Relaxed structures: Fe4TiSi3

In Fe4TiSi3, one Si atom in 12 (site 3 of 3) was replaced by N, Ge or Sb. All runs used one cell of 32 atoms, in which the atoms and the lattice relaxed.

Fe4TiSi3 (P4/mmm), relaxed in r2SCAN+SOC:
{"group": "P4/mmm", "cell": {"a": 3.924, "c": 5.552}, "sites": [["Fe", "4i", 0, 0.5, 0.2594], ["Si", "1b", 0, 0, 0.5], ["Si", "1c", 0.5, 0.5, 0], ["Si", "1d", 0.5, 0.5, 0.5], ["Ti", "1a", 0, 0, 0]]}

N substituting for Si (site 3 of 3) in Fe4TiSi3 (P4/mmm), 1 in 12, relaxed in r2SCAN:
{"group": "Fmm2", "cell": {"a": 11.081, "b": 11.106, "c": 11.23}, "sites": [["Fe", "16e", 0.1236, 0.1198, 0.1182], ["Fe", "16e", 0.1246, 0.1206, 0.3721], ["Fe", "16e", 0.1261, 0.1199, 0.6198], ["Fe", "16e", 0.1281, 0.1228, 0.8664], ["N", "4a", 0, 0, 0.1175], ["Si", "4a", 0, 0, 0.2709], ["Si", "4a", 0, 0, 0.5005], ["Si", "4a", 0, 0, 0.7524], ["Si", "8b", 0.25, 0.25, 0.2461], ["Si", "8c", 0, 0.2466, 0.991], ["Si", "8d", 0.2469, 0, 0.9904], ["Si", "8d", 0.2487, 0, 0.7472], ["Ti", "8b", 0.25, 0.25, 0.4957], ["Ti", "8c", 0, 0.2462, 0.7456]]}

N substituting for Si (site 3 of 3) in Fe4TiSi3 (P4/mmm), 1 in 12, relaxed in PBEsol:
{"group": "Fmm2", "cell": {"a": 11.052, "b": 11.079, "c": 11.221}, "sites": [["Fe", "16e", 0.123, 0.1195, 0.118], ["Fe", "16e", 0.1246, 0.1205, 0.3722], ["Fe", "16e", 0.1263, 0.1199, 0.62], ["Fe", "16e", 0.1277, 0.1227, 0.867], ["N", "4a", 0, 0, 0.1137], ["Si", "4a", 0, 0, 0.2694], ["Si", "4a", 0, 0, 0.5004], ["Si", "4a", 0, 0, 0.7527], ["Si", "8b", 0.25, 0.25, 0.2466], ["Si", "8c", 0, 0.2464, 0.9911], ["Si", "8d", 0.2466, 0, 0.9909], ["Si", "8d", 0.2492, 0, 0.7472], ["Ti", "8b", 0.25, 0.25, 0.4958], ["Ti", "8c", 0, 0.2465, 0.7457]]}

N substituting for Si (site 3 of 3) in Fe4TiSi3 (P4/mmm), 1 in 12, relaxed in r2SCAN+SOC:
{"group": "Fmm2", "cell": {"a": 11.083, "b": 11.106, "c": 11.23}, "sites": [["Fe", "16e", 0.1236, 0.1198, 0.1182], ["Fe", "16e", 0.1246, 0.1206, 0.3721], ["Fe", "16e", 0.1261, 0.1199, 0.6198], ["Fe", "16e", 0.1281, 0.1228, 0.8664], ["N", "4a", 0, 0, 0.1179], ["Si", "4a", 0, 0, 0.271], ["Si", "4a", 0, 0, 0.5006], ["Si", "4a", 0, 0, 0.7523], ["Si", "8b", 0.25, 0.25, 0.246], ["Si", "8c", 0, 0.2466, 0.991], ["Si", "8d", 0.2469, 0, 0.9904], ["Si", "8d", 0.2487, 0, 0.7472], ["Ti", "8b", 0.25, 0.25, 0.4957], ["Ti", "8c", 0, 0.2462, 0.7456]]}

N substituting for Si (site 3 of 3) in Fe4TiSi3 (P4/mmm), 1 in 12, relaxed in HSE06:
{"group": "Fmm2", "cell": {"a": 11.029, "b": 11.063, "c": 11.156}, "sites": [["Fe", "16e", 0.1232, 0.1197, 0.1184], ["Fe", "16e", 0.1245, 0.1209, 0.3717], ["Fe", "16e", 0.1263, 0.1202, 0.6198], ["Fe", "16e", 0.1286, 0.1233, 0.8661], ["N", "4a", 0, 0, 0.1179], ["Si", "4a", 0, 0, 0.2716], ["Si", "4a", 0, 0, 0.5016], ["Si", "4a", 0, 0, 0.7539], ["Si", "8b", 0.25, 0.25, 0.2458], ["Si", "8c", 0, 0.2455, 0.9906], ["Si", "8d", 0.2464, 0, 0.99], ["Si", "8d", 0.2481, 0, 0.7472], ["Ti", "8b", 0.25, 0.25, 0.4959], ["Ti", "8c", 0, 0.2458, 0.7456]]}

Ge substituting for Si (site 3 of 3) in Fe4TiSi3 (P4/mmm), 1 in 12, relaxed in r2SCAN:
{"group": "I4/mmm", "cell": {"a": 7.873, "c": 11.123}, "sites": [["Fe", "16n", 0, 0.2496, 0.3797], ["Fe", "16n", 0, 0.2527, 0.1211], ["Ge", "2a", 0, 0, 0], ["Si", "2b", 0, 0, 0.5], ["Si", "4c", 0, 0.5, 0], ["Si", "4d", 0, 0.5, 0.25], ["Si", "4e", 0, 0, 0.252], ["Si", "8h", 0.2481, 0.2481, 0.5], ["Ti", "8f", 0.25, 0.25, 0.25]]}

Ge substituting for Si (site 3 of 3) in Fe4TiSi3 (P4/mmm), 1 in 12, relaxed in PBEsol:
{"group": "I4/mmm", "cell": {"a": 7.866, "c": 11.108}, "sites": [["Fe", "16n", 0, 0.2496, 0.3798], ["Fe", "16n", 0, 0.2526, 0.121], ["Ge", "2a", 0, 0, 0], ["Si", "2b", 0, 0, 0.5], ["Si", "4c", 0, 0.5, 0], ["Si", "4d", 0, 0.5, 0.25], ["Si", "4e", 0, 0, 0.2519], ["Si", "8h", 0.2483, 0.2483, 0.5], ["Ti", "8f", 0.25, 0.25, 0.25]]}

Ge substituting for Si (site 3 of 3) in Fe4TiSi3 (P4/mmm), 1 in 12, relaxed in r2SCAN+SOC:
{"group": "I4/mmm", "cell": {"a": 7.873, "c": 11.123}, "sites": [["Fe", "16n", 0, 0.2496, 0.3797], ["Fe", "16n", 0, 0.2527, 0.1211], ["Ge", "2a", 0, 0, 0], ["Si", "2b", 0, 0, 0.5], ["Si", "4c", 0, 0.5, 0], ["Si", "4d", 0, 0.5, 0.25], ["Si", "4e", 0, 0, 0.252], ["Si", "8h", 0.2481, 0.2481, 0.5], ["Ti", "8f", 0.25, 0.25, 0.25]]}

Ge substituting for Si (site 3 of 3) in Fe4TiSi3 (P4/mmm), 1 in 12, relaxed in HSE06:
{"group": "I4/mmm", "cell": {"a": 7.83, "c": 11.063}, "sites": [["Fe", "16n", 0, 0.2495, 0.3794], ["Fe", "16n", 0, 0.2528, 0.1214], ["Ge", "2a", 0, 0, 0], ["Si", "2b", 0, 0, 0.5], ["Si", "4c", 0, 0.5, 0], ["Si", "4d", 0, 0.5, 0.25], ["Si", "4e", 0, 0, 0.2518], ["Si", "8h", 0.2482, 0.2482, 0.5], ["Ti", "8f", 0.25, 0.25, 0.25]]}

Sb substituting for Si (site 3 of 3) in Fe4TiSi3 (P4/mmm), 1 in 12, relaxed in r2SCAN:
{"group": "I4/mmm", "cell": {"a": 7.936, "c": 11.17}, "sites": [["Fe", "16n", 0, 0.2488, 0.3795], ["Fe", "16n", 0, 0.258, 0.1224], ["Sb", "2a", 0, 0, 0], ["Si", "2b", 0, 0, 0.5], ["Si", "4c", 0, 0.5, 0], ["Si", "4d", 0, 0.5, 0.25], ["Si", "4e", 0, 0, 0.2566], ["Si", "8h", 0.2441, 0.2441, 0.5], ["Ti", "8f", 0.25, 0.25, 0.25]]}

Sb substituting for Si (site 3 of 3) in Fe4TiSi3 (P4/mmm), 1 in 12, relaxed in PBEsol:
{"group": "I4/mmm", "cell": {"a": 7.928, "c": 11.154}, "sites": [["Fe", "16n", 0, 0.249, 0.3795], ["Fe", "16n", 0, 0.2579, 0.1224], ["Sb", "2a", 0, 0, 0], ["Si", "2b", 0, 0, 0.5], ["Si", "4c", 0, 0.5, 0], ["Si", "4d", 0, 0.5, 0.25], ["Si", "4e", 0, 0, 0.2565], ["Si", "8h", 0.2443, 0.2443, 0.5], ["Ti", "8f", 0.25, 0.25, 0.25]]}

Sb substituting for Si (site 3 of 3) in Fe4TiSi3 (P4/mmm), 1 in 12, relaxed in r2SCAN+SOC:
{"group": "I4/mmm", "cell": {"a": 7.937, "c": 11.164}, "sites": [["Fe", "16n", 0, 0.2489, 0.3794], ["Fe", "16n", 0, 0.2578, 0.1224], ["Sb", "2a", 0, 0, 0], ["Si", "2b", 0, 0, 0.5], ["Si", "4c", 0, 0.5, 0], ["Si", "4d", 0, 0.5, 0.25], ["Si", "4e", 0, 0, 0.2567], ["Si", "8h", 0.2441, 0.2441, 0.5], ["Ti", "8f", 0.25, 0.25, 0.25]]}

Sb substituting for Si (site 3 of 3) in Fe4TiSi3 (P4/mmm), 1 in 12, relaxed in HSE06:
{"group": "I4/mmm", "cell": {"a": 7.896, "c": 11.092}, "sites": [["Fe", "16n", 0, 0.2484, 0.3792], ["Fe", "16n", 0, 0.2579, 0.1224], ["Sb", "2a", 0, 0, 0], ["Si", "2b", 0, 0, 0.5], ["Si", "4c", 0, 0.5, 0], ["Si", "4d", 0, 0.5, 0.25], ["Si", "4e", 0, 0, 0.2567], ["Si", "8h", 0.2438, 0.2438, 0.5], ["Ti", "8f", 0.25, 0.25, 0.25]]}
